Relaxed structures from a DFT study of CO adsorbed on Pt(111)

They can include metastable forms and reference structures, such as a clean host or a free molecule. Learned potentials proposed many of the starting structures, and made any amorphous part.

A slab (COPt76), relaxed in rev-vdW-DF2 with the first 38 atoms held:
78
Lattice="12.1874 0 0 -6.0937 10.5546 0 0 0 22.5" pbc="T T F"
Pt 0 0 6
Pt 4.811 0.555 6
Pt 9.622 1.111 6
Pt 2.245 1.667 6
Pt 7.056 2.222 6
Pt -0.321 2.777 6
Pt 4.49 3.333 6
Pt 9.301 3.889 6
Pt 1.924 4.444 6
Pt 6.735 5 6
Pt -0.641 5.555 6
Pt 4.169 6.111 6
Pt -3.207 6.666 6
Pt 1.604 7.222 6
Pt 6.414 7.777 6
Pt -0.962 8.333 6
Pt 3.849 8.888 6
Pt -3.528 9.444 6
Pt 1.283 9.999 6
Pt 3.207 0.37 8.283
Pt 8.018 0.926 8.283
Pt 0.641 1.481 8.283
Pt 5.452 2.037 8.283
Pt 10.263 2.592 8.283
Pt 2.886 3.148 8.283
Pt 7.697 3.703 8.283
Pt 0.321 4.259 8.283
Pt 5.132 4.814 8.283
Pt -2.245 5.37 8.283
Pt 2.566 5.925 8.283
Pt 7.377 6.481 8.283
Pt 0 7.036 8.283
Pt 4.811 7.592 8.283
Pt -2.566 8.147 8.283
Pt 2.245 8.703 8.283
Pt -5.132 9.258 8.283
Pt -0.321 9.814 8.283
Pt 4.49 10.369 8.283
Pt 1.606 0.181 10.541
Pt 6.417 0.737 10.541
Pt 11.227 1.293 10.539
Pt 3.851 1.854 10.534
Pt 8.66 2.405 10.538
Pt 1.291 2.961 10.534
Pt 6.096 3.516 10.541
Pt -1.28 4.072 10.538
Pt 8.337 5.186 10.533
Pt 0.967 5.737 10.542
Pt -1.6 6.849 10.539
Pt -4.17 7.955 10.534
Pt 0.651 8.513 10.534
Pt 5.454 9.07 10.542
Pt -1.921 9.626 10.535
Pt 2.888 10.176 10.533
Pt 3.541 4.648 10.587
Pt 5.753 6.291 10.59
Pt 3.225 7.385 10.59
Pt 0.011 0.012 12.835
Pt 4.819 0.547 12.834
Pt 9.627 1.129 12.834
Pt 2.25 1.667 12.834
Pt 7.067 2.22 12.836
Pt -0.323 2.78 12.831
Pt 4.505 3.288 12.827
Pt 9.318 3.89 12.833
Pt 1.897 4.42 12.825
Pt 6.786 4.984 12.827
Pt -0.641 5.562 12.835
Pt -3.193 6.67 12.835
Pt 1.567 7.245 12.829
Pt 6.457 7.812 12.825
Pt -0.964 8.345 12.833
Pt 3.85 8.943 12.828
Pt -3.509 9.451 12.833
Pt 1.289 10.008 12.835
Pt 4.176 6.117 13.007
C 4.169 6.099 14.851
O 4.165 6.092 16

A slab (COPt76), relaxed in rev-vdW-DF2 with the first 38 atoms held:
78
Lattice="12.1874 0 0 -6.0937 10.5546 0 0 0 22.5" pbc="T T F"
Pt 0 0 6
Pt 4.811 0.555 6
Pt 9.622 1.111 6
Pt 2.245 1.667 6
Pt 7.056 2.222 6
Pt -0.321 2.777 6
Pt 4.49 3.333 6
Pt 9.301 3.889 6
Pt 1.924 4.444 6
Pt 6.735 5 6
Pt -0.641 5.555 6
Pt 4.169 6.111 6
Pt -3.207 6.666 6
Pt 1.604 7.222 6
Pt 6.414 7.777 6
Pt -0.962 8.333 6
Pt 3.849 8.888 6
Pt -3.528 9.444 6
Pt 1.283 9.999 6
Pt 3.207 0.37 8.283
Pt 8.018 0.926 8.283
Pt 0.641 1.481 8.283
Pt 5.452 2.037 8.283
Pt 10.263 2.592 8.283
Pt 2.886 3.148 8.283
Pt 7.697 3.703 8.283
Pt 0.321 4.259 8.283
Pt 5.132 4.814 8.283
Pt -2.245 5.37 8.283
Pt 2.566 5.925 8.283
Pt 7.377 6.481 8.283
Pt 0 7.036 8.283
Pt 4.811 7.592 8.283
Pt -2.566 8.147 8.283
Pt 2.245 8.703 8.283
Pt -5.132 9.258 8.283
Pt -0.321 9.814 8.283
Pt 4.49 10.369 8.283
Pt 1.61 0.184 10.537
Pt 11.229 1.294 10.536
Pt 3.855 1.853 10.54
Pt 1.275 2.962 10.537
Pt 3.528 4.624 10.537
Pt 0.949 5.732 10.537
Pt 5.776 6.288 10.533
Pt -1.605 6.851 10.541
Pt 3.205 7.401 10.536
Pt -4.165 7.958 10.538
Pt 0.642 8.523 10.537
Pt 5.455 9.068 10.54
Pt -1.911 9.638 10.541
Pt 2.889 10.181 10.537
Pt 6.435 0.77 10.578
Pt 8.661 2.408 10.568
Pt 6.106 3.51 10.565
Pt -1.315 4.066 10.578
Pt 8.344 5.172 10.564
Pt 0.023 -0.001 12.831
Pt 4.825 0.568 12.838
Pt 9.669 1.06 12.82
Pt 2.26 1.671 12.831
Pt -0.298 2.774 12.835
Pt 4.475 3.346 12.834
Pt 1.92 4.453 12.831
Pt 6.697 5.062 12.832
Pt -0.643 5.558 12.838
Pt 4.159 6.12 12.833
Pt -3.202 6.695 12.833
Pt 1.605 7.216 12.828
Pt 6.421 7.793 12.835
Pt -0.957 8.338 12.831
Pt 3.855 8.877 12.833
Pt -3.518 9.46 12.83
Pt 1.291 9.983 12.832
Pt 7.059 2.205 12.98
Pt 9.327 3.894 12.977
C 8.088 3.194 14.408
O 8.043 3.253 15.58

A slab (COPt76), relaxed in rev-vdW-DF2 with the first 38 atoms held:
78
Lattice="12.1874 0 0 -6.0937 10.5546 0 0 0 22.5" pbc="T T F"
Pt 0 0 6
Pt 4.811 0.555 6
Pt 9.622 1.111 6
Pt 2.245 1.667 6
Pt 7.056 2.222 6
Pt -0.321 2.777 6
Pt 4.49 3.333 6
Pt 9.301 3.889 6
Pt 1.924 4.444 6
Pt 6.735 5 6
Pt -0.641 5.555 6
Pt 4.169 6.111 6
Pt -3.207 6.666 6
Pt 1.604 7.222 6
Pt 6.414 7.777 6
Pt -0.962 8.333 6
Pt 3.849 8.888 6
Pt -3.528 9.444 6
Pt 1.283 9.999 6
Pt 3.207 0.37 8.283
Pt 8.018 0.926 8.283
Pt 0.641 1.481 8.283
Pt 5.452 2.037 8.283
Pt 10.263 2.592 8.283
Pt 2.886 3.148 8.283
Pt 7.697 3.703 8.283
Pt 0.321 4.259 8.283
Pt 5.132 4.814 8.283
Pt -2.245 5.37 8.283
Pt 2.566 5.925 8.283
Pt 7.377 6.481 8.283
Pt 0 7.036 8.283
Pt 4.811 7.592 8.283
Pt -2.566 8.147 8.283
Pt 2.245 8.703 8.283
Pt -5.132 9.258 8.283
Pt -0.321 9.814 8.283
Pt 4.49 10.369 8.283
Pt 1.605 0.183 10.535
Pt 11.225 1.292 10.537
Pt 3.852 1.853 10.539
Pt 1.273 2.962 10.538
Pt 3.528 4.625 10.537
Pt 0.955 5.737 10.535
Pt -1.603 6.853 10.538
Pt 3.216 7.397 10.536
Pt -4.165 7.957 10.538
Pt 0.647 8.525 10.537
Pt 5.46 9.059 10.54
Pt -1.914 9.637 10.54
Pt 2.893 10.18 10.537
Pt 6.431 0.764 10.562
Pt 8.659 2.411 10.571
Pt 6.104 3.517 10.57
Pt -1.308 4.069 10.561
Pt 8.338 5.175 10.57
Pt 5.791 6.269 10.56
Pt 0.015 0.002 12.831
Pt 4.819 0.567 12.835
Pt 9.658 1.076 12.829
Pt 2.243 1.668 12.829
Pt -0.315 2.78 12.835
Pt 4.45 3.336 12.83
Pt 1.919 4.456 12.829
Pt -0.632 5.566 12.834
Pt 4.171 6.116 12.835
Pt -3.181 6.717 12.829
Pt 1.612 7.227 12.826
Pt 6.424 7.782 12.836
Pt -0.945 8.347 12.83
Pt 3.86 8.88 12.833
Pt -3.523 9.462 12.83
Pt 1.296 10.002 12.832
Pt 7.05 2.194 12.945
Pt 9.345 3.901 12.944
Pt 6.72 5.037 12.944
C 7.701 3.713 14.251
O 7.702 3.712 15.438

A slab (COPt76), relaxed in rev-vdW-DF2 with the first 38 atoms held:
78
Lattice="12.1874 0 0 -6.0937 10.5546 0 0 0 22.5" pbc="T T F"
Pt 0 0 6
Pt 4.811 0.555 6
Pt 9.622 1.111 6
Pt 2.245 1.667 6
Pt 7.056 2.222 6
Pt -0.321 2.777 6
Pt 4.49 3.333 6
Pt 9.301 3.889 6
Pt 1.924 4.444 6
Pt 6.735 5 6
Pt -0.641 5.555 6
Pt 4.169 6.111 6
Pt -3.207 6.666 6
Pt 1.604 7.222 6
Pt 6.414 7.777 6
Pt -0.962 8.333 6
Pt 3.849 8.888 6
Pt -3.528 9.444 6
Pt 1.283 9.999 6
Pt 3.207 0.37 8.283
Pt 8.018 0.926 8.283
Pt 0.641 1.481 8.283
Pt 5.452 2.037 8.283
Pt 10.263 2.592 8.283
Pt 2.886 3.148 8.283
Pt 7.697 3.703 8.283
Pt 0.321 4.259 8.283
Pt 5.132 4.814 8.283
Pt -2.245 5.37 8.283
Pt 2.566 5.925 8.283
Pt 7.377 6.481 8.283
Pt 0 7.036 8.283
Pt 4.811 7.592 8.283
Pt -2.566 8.147 8.283
Pt 2.245 8.703 8.283
Pt -5.132 9.258 8.283
Pt -0.321 9.814 8.283
Pt 4.49 10.369 8.283
Pt 1.61 0.183 10.54
Pt 11.227 1.294 10.534
Pt 1.291 2.959 10.537
Pt -1.284 4.068 10.538
Pt 3.532 4.625 10.533
Pt 8.339 5.18 10.541
Pt 0.964 5.743 10.539
Pt 5.776 6.29 10.539
Pt -1.6 6.851 10.534
Pt 3.208 7.408 10.54
Pt -4.163 7.963 10.539
Pt 5.451 9.072 10.539
Pt 6.418 0.739 10.572
Pt 3.863 1.84 10.559
Pt 8.648 2.4 10.558
Pt 6.102 3.502 10.558
Pt 0.648 8.531 10.559
Pt -1.912 9.639 10.559
Pt 2.876 10.185 10.559
Pt 0.02 0.004 12.832
Pt 9.675 1.122 12.826
Pt 2.251 1.677 12.837
Pt -0.305 2.791 12.833
Pt 4.47 3.379 12.825
Pt 9.31 3.895 12.835
Pt 1.924 4.453 12.835
Pt 6.737 5.014 12.836
Pt -0.63 5.551 12.831
Pt 4.173 6.13 12.833
Pt -3.207 6.667 12.832
Pt 1.611 7.226 12.836
Pt 6.422 7.786 12.83
Pt -0.971 8.298 12.824
Pt 3.863 8.895 12.836
Pt -3.524 9.448 12.836
Pt 4.792 0.558 12.939
Pt 7.075 2.259 12.94
Pt 1.309 9.983 12.942
C 6.425 0.751 14.256
O 6.423 0.752 15.443

A slab (COPt76), relaxed in rev-vdW-DF2 with the first 38 atoms held:
78
Lattice="12.1874 0 0 -6.0937 10.5546 0 0 0 22.5" pbc="T T F"
Pt 0 0 6
Pt 4.811 0.555 6
Pt 9.622 1.111 6
Pt 2.245 1.667 6
Pt 7.056 2.222 6
Pt -0.321 2.777 6
Pt 4.49 3.333 6
Pt 9.301 3.889 6
Pt 1.924 4.444 6
Pt 6.735 5 6
Pt -0.641 5.555 6
Pt 4.169 6.111 6
Pt -3.207 6.666 6
Pt 1.604 7.222 6
Pt 6.414 7.777 6
Pt -0.962 8.333 6
Pt 3.849 8.888 6
Pt -3.528 9.444 6
Pt 1.283 9.999 6
Pt 3.207 0.37 8.283
Pt 8.018 0.926 8.283
Pt 0.641 1.481 8.283
Pt 5.452 2.037 8.283
Pt 10.263 2.592 8.283
Pt 2.886 3.148 8.283
Pt 7.697 3.703 8.283
Pt 0.321 4.259 8.283
Pt 5.132 4.814 8.283
Pt -2.245 5.37 8.283
Pt 2.566 5.925 8.283
Pt 7.377 6.481 8.283
Pt 0 7.036 8.283
Pt 4.811 7.592 8.283
Pt -2.566 8.147 8.283
Pt 2.245 8.703 8.283
Pt -5.132 9.258 8.283
Pt -0.321 9.814 8.283
Pt 4.49 10.369 8.283
Pt 1.61 0.183 10.538
Pt 6.416 0.74 10.535
Pt 3.848 1.849 10.537
Pt 8.662 2.409 10.539
Pt 6.083 3.519 10.539
Pt 8.338 5.182 10.537
Pt 5.765 6.294 10.536
Pt 3.208 7.41 10.538
Pt -4.161 7.954 10.536
Pt 0.645 8.514 10.538
Pt 5.458 9.082 10.537
Pt -1.917 9.616 10.54
Pt 2.896 10.194 10.54
Pt 11.242 1.322 10.563
Pt 1.282 2.968 10.571
Pt -1.273 4.073 10.57
Pt 3.502 4.627 10.562
Pt 0.962 5.732 10.57
Pt -1.586 6.826 10.559
Pt 0.013 0.006 12.833
Pt 4.825 0.561 12.831
Pt 9.629 1.125 12.836
Pt 2.28 1.635 12.829
Pt 7.053 2.226 12.83
Pt 4.494 3.339 12.836
Pt 9.26 3.894 12.83
Pt 6.729 5.014 12.829
Pt 4.178 6.124 12.834
Pt -3.206 6.674 12.835
Pt 1.629 7.275 12.828
Pt 6.423 7.785 12.826
Pt -0.953 8.34 12.836
Pt 3.865 8.905 12.83
Pt -3.518 9.439 12.833
Pt 1.287 10.021 12.83
Pt -0.328 2.752 12.947
Pt 1.968 4.46 12.945
Pt -0.658 5.595 12.942
C 0.326 4.271 14.25
O 0.325 4.271 15.438
